Relaxed point defects in HfCo2 (P63/mmc)

Each is one defect in a periodic cell, named by the atoms that it adds and removes. Nearby atoms may have rearranged, and its site needn't be the most stable one. Unless it was free, the lattice is the bulk crystal's, which may come from another functional.

One interstitial H atom (Co8HHf4, net moment 9.2 μB), relaxed in r2SCAN with the lattice free:
13
Lattice="2.4534 4.2287 0.0177 2.4534 -4.2287 -0.0177 0 -0.0336 -8.0284" pbc="T T T"
Hf 2.453 -1.538 -7.553
H 2.453 0.302 -6.908
Co 2.453 2.813 -5.982
Co 1.201 0.717 -5.942
Co 3.705 0.717 -5.942
Hf 2.453 -1.443 -4.488
Co 2.453 4.2 -4.006
Hf 2.453 1.381 -3.479
Co 2.453 -2.835 -1.996
Co 1.24 -0.73 -2.005
Co 3.666 -0.73 -2.005
Hf 2.453 1.431 -0.515
Co 2.453 4.179 -0.016
